Relaxed surfaces of RbBC7 (P-6m2)

Miller indices refer to the conventional cell with roughly a = 5.1 Å, c = 5.6 Å. A slab's termination, or an adsorbate's site, needn't be the most stable one. Unless it was free, the lattice is the bulk crystal's, which may come from another functional.

A (0001) slab (6 B, 42 C and 6 Rb atoms), relaxed in r2SCAN+rVV10 with the first 20 atoms held:
54
Lattice="5.0445 0 0 0 8.7374 0 0 0 32.7001" pbc="T T F"
Rb 0 0 13.55
Rb 2.522 4.369 13.55
C 1.25 0.722 16.35
C 3.795 0.722 16.35
C 0 1.422 16.35
C 2.522 1.456 16.35
B 0 2.912 16.35
C 2.522 2.926 16.35
C 1.291 3.658 16.35
C 3.754 3.658 16.35
C 1.273 5.09 16.35
C 3.772 5.09 16.35
C 0 5.825 16.35
C 2.522 5.791 16.35
C 0 7.294 16.35
B 2.522 7.281 16.35
C 1.231 8.026 16.35
C 3.813 8.026 16.35
Rb 0 0 19.15
Rb 2.522 4.369 19.15
Rb 0 0.032 8.163
C 2.522 2.946 10.728
C 1.293 3.675 10.722
C 3.752 3.675 10.722
C 1.275 5.104 10.714
C 3.77 5.104 10.714
C 0 5.838 10.74
C 2.522 5.803 10.716
C 1.251 0.738 10.79
C 3.793 0.738 10.79
C 0 1.441 10.791
C 2.522 1.474 10.769
B 0 2.932 10.752
C 0 7.303 10.775
B 2.522 7.292 10.756
C 1.233 8.04 10.782
C 3.811 8.04 10.782
B 0 2.923 21.944
C 2.522 2.934 21.925
C 1.289 3.672 21.918
C 3.755 3.672 21.918
C 1.271 5.107 21.91
C 3.774 5.107 21.91
C 0 5.843 21.931
C 2.522 5.81 21.909
B 2.522 7.301 21.948
C 1.247 0.735 21.986
C 3.797 0.735 21.986
C 0 1.434 21.984
C 2.522 1.47 21.96
C 0 7.315 21.972
C 1.229 8.044 21.978
C 3.815 8.044 21.978
Rb 2.522 4.4 24.537

A (0001) slab (3 B, 21 C and 3 Rb atoms), relaxed in r2SCAN+rVV10 with the first 9 atoms held:
27
Lattice="5.0445 0 0 -2.5223 4.3687 0 0 0 29.9001" pbc="T T F"
C 1.25 0.722 13.55
C 3.795 0.722 13.55
C 0 1.422 13.55
C 2.522 1.456 13.55
B 0 2.912 13.55
C 2.522 2.926 13.55
C -1.291 3.658 13.55
C 1.291 3.658 13.55
Rb 0 0 16.35
C 1.248 0.721 7.925
C 3.796 0.721 7.925
C 0 1.419 7.929
C 2.522 1.456 7.937
B 0 2.912 7.932
C 2.522 2.927 7.925
C -1.293 3.659 7.929
C 1.293 3.659 7.929
Rb 0 0 10.706
C 1.249 0.721 19.184
C 3.795 0.721 19.184
C 0 1.422 19.185
C 2.522 1.456 19.189
B 0 2.912 19.191
C 2.522 2.926 19.184
C -1.291 3.658 19.185
C 1.291 3.658 19.185
Rb 0 0 21.95
